Relaxed structures: P-6m2 WC(10-10) on I4/mcm Zr2Si(001)

5 cells of WC(10-10) on 1 of Zr2Si(001), with [2-423] along [100]; the film is strained by +4.5% and +1.9% in the plane and −1.9% along its normal. The learned potential PET-MAD placed the film on the substrate, for up to three pairs of terminations. DFT then relaxed up to 6 Å on each side of the interface, with the rest of the substrate held and the rest of the film rigid, and the same atoms of each slab alone.

The interface (25 C, 10 Si, 25 W and 20 Zr atoms), relaxed in r2SCAN+rVV10:
80
Lattice="6.6193 0 0 0 6.6193 0 0 0 38.4" pbc="T T F"
Si 0 0.002 7.161
Si 3.307 3.312 7.16
Zr 4.406 1.096 8.259
Zr 1.095 2.215 8.258
Zr 5.521 4.407 8.259
Zr 2.215 5.524 8.263
Si 6.618 0.002 9.607
Si 3.31 3.31 9.607
Zr 2.269 1.04 10.889
Zr 5.581 2.27 10.889
Zr 1.04 4.349 10.887
Zr 4.348 5.581 10.889
Si 0 0 12.228
Si 3.31 3.31 12.228
Zr 4.351 1.041 13.549
Zr 1.041 2.268 13.549
Zr 5.578 4.351 13.549
Zr 2.268 5.578 13.549
Si 6.618 0 14.871
Si 3.308 3.309 14.864
Zr 2.275 1.047 16.199
Zr 5.569 2.274 16.21
Zr 1.046 4.344 16.209
Zr 4.338 5.571 16.196
Si 6.615 6.619 17.41
Si 3.307 3.309 17.525
Zr 4.42 0.998 18.829
Zr 0.992 2.155 18.828
Zr 5.614 4.462 18.823
Zr 2.185 5.614 18.83
C 1.347 0.613 20.572
C 6.601 3.297 20.646
C 5.24 5.982 20.569
C 3.969 1.987 20.829
C 2.616 4.603 20.826
W 5.949 1.322 21.438
W 0.64 5.269 21.436
W 2.009 2.645 21.496
W 4.578 3.944 21.492
W 3.294 6.607 21.476
C 2.625 1.301 23.135
C 5.29 2.631 23.13
C 1.296 3.96 23.131
C 3.961 5.289 23.133
C 6.603 6.604 23.092
W 4.622 0.647 23.944
W 0.644 1.97 23.941
W 3.293 3.295 23.948
W 5.941 4.62 23.94
W 1.963 5.944 23.944
C 1.308 0.647 25.607
C 3.956 1.971 25.607
C 6.604 3.295 25.607
C 2.632 4.619 25.607
C 5.28 5.943 25.607
W 5.939 1.31 26.424
W 1.967 2.634 26.424
W 4.615 3.957 26.424
W 0.643 5.281 26.424
W 3.291 6.605 26.424
C 2.629 1.31 28.072
C 5.277 2.633 28.072
C 1.305 3.957 28.072
C 3.953 5.281 28.072
C 6.601 6.605 28.072
W 4.614 0.649 28.909
W 0.642 1.973 28.909
W 3.29 3.296 28.909
W 5.938 4.62 28.909
W 1.966 5.944 28.909
C 1.302 0.647 30.61
C 3.949 1.971 30.61
C 6.597 3.295 30.61
C 2.626 4.619 30.61
C 5.273 5.942 30.61
W 5.936 1.308 31.269
W 1.964 2.631 31.269
W 4.612 3.955 31.269
W 0.64 5.279 31.269
W 3.288 6.603 31.269

The strained slab of P-6m2 WC(10-10) alone (25 C and 25 W atoms), relaxed in r2SCAN+rVV10:
50
Lattice="6.6193 0 0 0 6.6193 0 0 0 24" pbc="T T F"
C 1.295 0.645 6.806
C 3.943 1.969 6.806
C 6.59 3.292 6.806
C 2.619 4.616 6.806
C 5.266 5.94 6.806
W 5.927 1.306 7.364
W 1.956 2.629 7.364
W 4.603 3.953 7.364
W 0.632 5.277 7.364
W 3.279 6.601 7.364
C 2.62 1.307 9.064
C 5.267 2.631 9.065
C 1.296 3.955 9.065
C 3.944 5.279 9.064
C 6.591 6.602 9.065
W 4.605 0.646 9.868
W 0.633 1.97 9.868
W 3.281 3.294 9.868
W 5.929 4.617 9.868
W 1.957 5.941 9.868
C 1.296 0.645 11.533
C 3.944 1.969 11.533
C 6.592 3.293 11.533
C 2.62 4.617 11.533
C 5.268 5.941 11.533
W 5.926 1.308 12.349
W 1.955 2.632 12.349
W 4.603 3.956 12.349
W 0.631 5.279 12.349
W 3.279 6.603 12.349
C 2.617 1.308 13.997
C 5.265 2.632 13.997
C 1.293 3.955 13.997
C 3.941 5.279 13.997
C 6.588 6.603 13.997
W 4.602 0.647 14.834
W 0.63 1.971 14.834
W 3.278 3.295 14.834
W 5.926 4.618 14.834
W 1.954 5.942 14.834
C 1.29 0.645 16.535
C 3.937 1.969 16.535
C 6.585 3.293 16.535
C 2.614 4.617 16.535
C 5.261 5.941 16.535
W 5.924 1.306 17.195
W 1.952 2.63 17.195
W 4.6 3.954 17.195
W 0.628 5.277 17.195
W 3.276 6.601 17.195

The interface (25 C, 10 Si, 25 W and 20 Zr atoms), relaxed in r2SCAN+rVV10:
80
Lattice="6.6193 0 0 0 6.6193 0 0 0 38.4" pbc="T T F"
Si 0 0.004 7.072
Zr 4.394 1.067 8.239
Zr 1.058 2.231 8.242
Zr 5.552 4.393 8.237
Zr 2.228 5.558 8.241
Si 6.618 0.002 9.524
Si 3.31 3.311 9.479
Zr 2.264 1.048 10.793
Zr 5.574 2.265 10.794
Zr 1.048 4.356 10.79
Zr 4.354 5.575 10.793
Si 3.311 3.31 12.115
Si 0 -0.001 12.159
Zr 4.351 1.041 13.455
Zr 1.041 2.268 13.455
Zr 5.578 4.351 13.455
Zr 2.268 5.578 13.455
Si 0 0 14.718
Si 3.309 3.31 14.771
Zr 2.271 1.026 16.105
Zr 5.584 2.266 16.096
Zr 1.035 4.355 16.095
Zr 4.348 5.595 16.104
Si 3.309 3.311 17.31
Si 0 0.001 17.351
Zr 4.268 1.169 18.809
Zr 1.164 2.406 18.799
Zr 5.454 4.218 18.8
Zr 2.35 5.454 18.809
Si 0 0.004 19.63
C 4.669 2.685 20.623
C 1.951 3.942 20.624
C 3.309 0.004 20.683
C 0.695 1.35 20.825
C 5.924 5.278 20.824
W 2.67 1.983 21.49
W 0 3.314 21.526
W 3.948 4.645 21.489
W 5.266 0.691 21.592
W 1.353 5.938 21.592
C 1.994 0.667 23.201
C 5.952 2.001 23.206
C 3.31 3.314 23.166
C 0.667 4.628 23.206
C 4.624 5.962 23.201
W 0 0.005 24.028
W 3.964 1.334 24.021
W 1.328 2.653 24.014
W 5.291 3.976 24.014
W 2.655 5.295 24.021
C 3.311 0.005 25.681
C 0.663 1.329 25.681
C 4.635 2.653 25.681
C 1.987 3.977 25.681
C 5.958 5.301 25.681
W 5.293 0.666 26.498
W 2.645 1.99 26.498
W 6.617 3.314 26.498
W 3.969 4.638 26.498
W 1.321 5.962 26.498
C 1.984 0.667 28.146
C 5.955 1.991 28.146
C 3.307 3.314 28.146
C 0.66 4.638 28.146
C 4.631 5.962 28.146
W 6.616 0.004 28.983
W 3.969 1.327 28.983
W 1.321 2.651 28.983
W 5.292 3.975 28.983
W 2.645 5.299 28.983
C 3.304 0.005 30.684
C 0.656 1.329 30.684
C 4.628 2.653 30.684
C 1.98 3.977 30.684
C 5.952 5.301 30.684
W 5.29 0.668 31.343
W 2.643 1.992 31.343
W 6.614 3.316 31.343
W 3.967 4.64 31.343
W 1.319 5.964 31.343

The interface (25 C, 10 Si, 25 W and 20 Zr atoms), relaxed in r2SCAN+rVV10:
80
Lattice="6.6193 0 0 0 6.6193 0 0 0 38.4" pbc="T T F"
Zr 2.263 1.046 7.618
Zr 5.577 2.27 7.617
Zr 1.043 4.351 7.616
Zr 4.349 5.579 7.619
Si 0.001 0 8.839
Si 3.309 3.311 8.838
Zr 4.365 1.058 10.12
Zr 1.056 2.255 10.121
Zr 5.564 4.367 10.123
Zr 2.255 5.563 10.122
Si 0.001 0 11.463
Si 3.311 3.309 11.463
Zr 2.268 1.041 12.795
Zr 5.578 2.268 12.795
Zr 1.041 4.351 12.795
Zr 4.351 5.578 12.795
Si 0 0 14.116
Si 3.31 3.31 14.116
Zr 4.352 1.034 15.447
Zr 2.267 5.585 15.448
Zr 1.026 2.269 15.45
Zr 5.593 4.35 15.45
Si 0 0 16.719
Si 3.309 3.31 16.674
Zr 2.308 1.079 18.132
Zr 4.31 5.54 18.132
Zr 5.543 2.319 18.151
Zr 1.074 4.3 18.151
Si 6.618 0 19.046
Si 3.309 3.31 19.03
C 3.974 1.918 20.138
C 6.618 3.31 20.146
C 2.643 4.702 20.138
C 1.339 0.658 20.25
C 5.279 5.961 20.25
W 3.309 0 20.986
W 5.941 1.361 21.05
W 1.934 2.632 21.01
W 4.683 3.988 21.01
W 0.676 5.258 21.05
C 6.618 0 22.677
C 2.642 1.324 22.657
C 5.287 2.664 22.668
C 1.33 3.955 22.668
C 3.976 5.296 22.657
W 4.624 0.664 23.479
W 0.662 1.984 23.488
W 3.309 3.31 23.472
W 5.955 4.636 23.488
W 1.993 5.956 23.479
C 1.324 0.662 25.144
C 3.972 1.986 25.144
C 0 3.309 25.144
C 2.648 4.633 25.144
C 5.296 5.957 25.144
W 3.307 0 25.96
W 5.954 1.324 25.96
W 1.983 2.648 25.96
W 4.63 3.972 25.96
W 0.659 5.296 25.96
C 6.616 0 27.608
C 2.645 1.324 27.608
C 5.292 2.648 27.608
C 1.321 3.972 27.608
C 3.969 5.296 27.608
W 4.63 0.663 28.445
W 0.658 1.987 28.445
W 3.306 3.311 28.445
W 5.954 4.635 28.445
W 1.982 5.959 28.445
C 1.317 0.661 30.146
C 3.965 1.985 30.146
C 6.613 3.309 30.146
C 2.641 4.633 30.146
C 5.289 5.957 30.146
W 5.952 1.322 30.806
W 1.98 2.646 30.806
W 4.628 3.97 30.806
W 0.656 5.294 30.806
W 3.304 6.617 30.806
